Relaxed surfaces of Ni5B3 (I4/mcm)

Miller indices refer to the conventional cell with roughly a = 5.2 Å, c = 10.2 Å. A slab's termination, or an adsorbate's site, needn't be the most stable one. Unless it was free, the lattice is the bulk crystal's, which may come from another functional.

A (102) slab (60 B and 100 Ni atoms), relaxed in RPBE with the first 84 atoms held:
160
Lattice="10.4565 0 0 0 14.7395 0 0 0 22.2458" pbc="T T F"
B 1.918 4.158 5.833
B 7.146 4.158 5.833
B 3.311 11.528 5.833
B 8.539 11.528 5.833
Ni 1.776 1.929 5.862
Ni 7.004 1.929 5.862
Ni 3.452 9.298 5.862
Ni 8.68 9.298 5.862
Ni 0.001 3.656 6.12
Ni 5.229 3.656 6.12
Ni 0.989 5.934 6.136
Ni 6.217 5.934 6.136
Ni -0.001 11.025 6.12
Ni 5.227 11.025 6.12
Ni 4.24 13.303 6.136
Ni 9.468 13.303 6.136
B 3.276 3.213 6.339
B 8.504 3.213 6.339
B 1.953 10.583 6.339
B 7.181 10.583 6.339
Ni 4.24 1.351 6.394
Ni 9.468 1.351 6.394
B 2.597 7.344 6.405
B 7.825 7.344 6.405
Ni 0.988 8.721 6.394
Ni 6.216 8.721 6.394
B 2.631 14.714 6.405
B 7.86 14.714 6.405
Ni 3.422 5.342 6.568
Ni 8.65 5.342 6.568
Ni 1.807 12.712 6.568
Ni 7.035 12.712 6.568
Ni 0.894 0.031 7.549
Ni 6.122 0.031 7.549
B 0.603 2.258 7.501
B 5.831 2.258 7.501
Ni 4.334 7.401 7.549
Ni 9.563 7.401 7.549
B 4.625 9.628 7.501
B 9.853 9.628 7.501
B 5.182 5.431 7.88
B 10.411 5.431 7.88
B 0.046 12.801 7.88
B 5.274 12.801 7.88
Ni 1.682 4.066 7.953
Ni 6.91 4.066 7.953
Ni 3.547 11.436 7.953
Ni 8.775 11.436 7.953
Ni 2.592 1.79 8.089
Ni 7.82 1.79 8.089
Ni 2.636 9.16 8.089
Ni 7.865 9.16 8.089
Ni 1.69 6.863 8.214
Ni 6.919 6.863 8.214
Ni 3.538 14.233 8.214
Ni 8.766 14.233 8.214
B 4.592 1.355 8.479
B 9.821 1.355 8.479
Ni 4.321 3.524 8.473
Ni 9.549 3.524 8.473
B 0.636 8.725 8.479
B 5.864 8.725 8.479
Ni 0.907 10.894 8.473
Ni 6.135 10.894 8.473
B 1.978 0.403 9.425
B 7.207 0.403 9.425
Ni 3.521 5.603 9.431
Ni 8.749 5.603 9.431
B 3.25 7.773 9.425
B 8.478 7.773 9.425
Ni 1.707 12.973 9.431
Ni 6.935 12.973 9.431
Ni 0.907 2.237 9.751
Ni 6.135 2.237 9.751
Ni 4.321 9.607 9.751
Ni 9.549 9.607 9.751
B 2.614 3.637 9.873
B 7.842 3.637 9.873
Ni 0 7.322 9.873
Ni 5.228 7.322 9.873
B 2.614 11.006 9.873
B 7.842 11.006 9.873
Ni 0 14.691 9.873
Ni 5.228 14.691 9.873
Ni 0.831 5.018 10.005
Ni 6.056 5.016 10.006
Ni 4.398 12.386 10.005
Ni 9.627 12.387 10.006
Ni 3.554 1.682 10.346
Ni 8.783 1.681 10.346
B 1.953 6.867 10.315
B 7.181 6.868 10.315
Ni 1.673 9.051 10.346
Ni 6.902 9.052 10.347
B 3.275 14.238 10.315
B 8.504 14.237 10.316
Ni 9.513 3.777 11.347
B 4.582 5.914 11.279
B 9.809 5.914 11.278
B 0.646 13.285 11.279
B 5.875 13.283 11.278
Ni 4.285 3.774 11.355
Ni 0.944 11.146 11.35
Ni 6.171 11.146 11.351
Ni 1.702 0.409 11.526
Ni 6.932 0.407 11.526
Ni 3.525 7.778 11.525
Ni 8.753 7.778 11.525
Ni 2.557 5.492 11.643
Ni 7.783 5.49 11.642
Ni 2.672 12.861 11.643
Ni 7.901 12.86 11.644
Ni 1.665 3.208 11.802
Ni 6.887 3.208 11.808
Ni 3.565 10.578 11.805
Ni 8.794 10.577 11.803
B 5.183 1.837 11.865
B 10.41 1.847 11.879
B 0.045 9.212 11.871
B 5.274 9.213 11.873
Ni 0.878 7.246 12.207
Ni 6.108 7.249 12.209
Ni 4.348 14.616 12.209
Ni 9.577 14.618 12.209
B 0.594 5.018 12.266
B 5.823 5.017 12.268
B 4.634 12.388 12.267
B 9.862 12.388 12.268
Ni 3.425 1.935 13.189
Ni 8.648 1.933 13.188
Ni 1.804 9.303 13.187
Ni 7.034 9.307 13.187
Ni 4.223 5.926 13.349
Ni 9.449 5.924 13.349
B 2.62 7.305 13.343
B 7.85 7.307 13.345
Ni 1.006 13.295 13.349
Ni 6.234 13.296 13.349
B 2.608 14.676 13.346
B 7.835 14.676 13.347
B 3.27 4.062 13.402
B 8.5 4.061 13.415
B 1.957 11.432 13.407
B 7.183 11.434 13.414
Ni 0.996 1.339 13.613
Ni 6.216 1.341 13.608
Ni 4.235 8.709 13.61
Ni 9.464 8.712 13.61
Ni 0.004 3.623 13.661
Ni 5.231 3.629 13.675
Ni 5.222 10.995 13.667
Ni 10.452 10.997 13.667
B 1.92 3.114 13.927
B 7.146 3.114 13.929
Ni 1.778 5.347 13.89
Ni 7.007 5.352 13.891
B 3.307 10.482 13.928
B 8.537 10.487 13.926
Ni 3.45 12.72 13.891
Ni 8.677 12.718 13.892
